Relaxed structures: Sn2CO2

Biaxial strain was applied to a sheet of Sn2CO2 in its plane. Positive strain is tensile. Only the atoms relaxed in the strained cells.

A sheet of Sn2CO2, relaxed in PBEsol (VASP):
5
Lattice="-3.4531 0 0 0 -3.4531 0 0 0 17.4263" pbc="T T F"
O 0 0 6.438
Sn 0 -1.727 7.451
C -1.727 -1.727 8.713
Sn -1.727 0 9.975
O 0 0 10.988

A sheet of Sn2CO2, relaxed in r2SCAN (VASP):
5
Lattice="-3.4657 0 0 0 -3.4657 0 0 0 17.4263" pbc="T T F"
O 0 0 6.459
Sn 0 -1.733 7.451
C -1.733 -1.733 8.713
Sn -1.733 0 9.976
O 0 0 10.967

A sheet of Sn2CO2, relaxed in WC (SIESTA):
5
Lattice="-3.4708 0 0 0 -3.4708 0 0 0 17.4263" pbc="T T F"
O 0 0 6.394
Sn 0 -1.735 7.439
C -1.735 -1.735 8.713
Sn -1.735 0 9.988
O 0 0 11.033

A sheet of Sn2CO2, +1.5% biaxial strain in its plane, relaxed in PBEsol (VASP):
5
Lattice="-3.5049 0 0 0 -3.5049 0 0 0 17.4263" pbc="T T F"
O 0 0 6.491
Sn 0 -1.752 7.473
C -1.752 -1.752 8.713
Sn -1.752 0 9.953
O 0 0 10.935

A sheet of Sn2CO2, +1.5% biaxial strain in its plane, relaxed in r2SCAN (VASP):
5
Lattice="-3.5182 0 0 0 -3.5182 0 0 0 17.4263" pbc="T T F"
O 0 0 6.514
Sn 0 -1.759 7.474
C -1.759 -1.759 8.713
Sn -1.759 0 9.953
O 0 0 10.913

A sheet of Sn2CO2, +1.5% biaxial strain in its plane, relaxed in WC (SIESTA):
5
Lattice="-3.5228 0 0 0 -3.5228 0 0 0 17.4263" pbc="T T F"
O 0 0 6.444
Sn 0 -1.761 7.46
C -1.761 -1.761 8.713
Sn -1.761 0 9.966
O 0 0 10.982

A sheet of Sn2CO2, +3% biaxial strain in its plane, relaxed in PBEsol (VASP):
5
Lattice="-3.5567 0 0 0 -3.5567 0 0 0 17.4263" pbc="T T F"
O 0 0 6.548
Sn 0 -1.778 7.497
C -1.778 -1.778 8.713
Sn -1.778 0 9.929
O 0 0 10.878

A sheet of Sn2CO2, +3% biaxial strain in its plane, relaxed in r2SCAN (VASP):
5
Lattice="-3.5702 0 0 0 -3.5702 0 0 0 17.4263" pbc="T T F"
O 0 0 6.573
Sn 0 -1.785 7.498
C -1.785 -1.785 8.713
Sn -1.785 0 9.928
O 0 0 10.854

A sheet of Sn2CO2, +3% biaxial strain in its plane, relaxed in WC (SIESTA):
5
Lattice="-3.5749 0 0 0 -3.5749 0 0 0 17.4263" pbc="T T F"
O 0 0 6.498
Sn 0 -1.787 7.483
C -1.787 -1.787 8.713
Sn -1.787 0 9.943
O 0 0 10.928

A sheet of Sn2CO2, +6% biaxial strain in its plane, relaxed in PBEsol (VASP):
5
Lattice="-3.6603 0 0 0 -3.6603 0 0 0 17.4263" pbc="T T F"
O 0 0 6.677
Sn 0 -1.83 7.553
C -1.83 -1.83 8.713
Sn -1.83 0 9.873
O 0 0 10.75

A sheet of Sn2CO2, +6% biaxial strain in its plane, relaxed in r2SCAN (VASP):
5
Lattice="-3.6742 0 0 0 -3.6742 0 0 0 17.4263" pbc="T T F"
O 0 0 6.7
Sn 0 -1.837 7.553
C -1.837 -1.837 8.713
Sn -1.837 0 9.874
O 0 0 10.726

A sheet of Sn2CO2, +6% biaxial strain in its plane, relaxed in WC (SIESTA):
5
Lattice="-3.679 0 0 0 -3.679 0 0 0 17.4263" pbc="T T F"
O 0 0 6.619
Sn 0 -1.839 7.534
C -1.839 -1.839 8.713
Sn -1.839 0 9.892
O 0 0 10.808
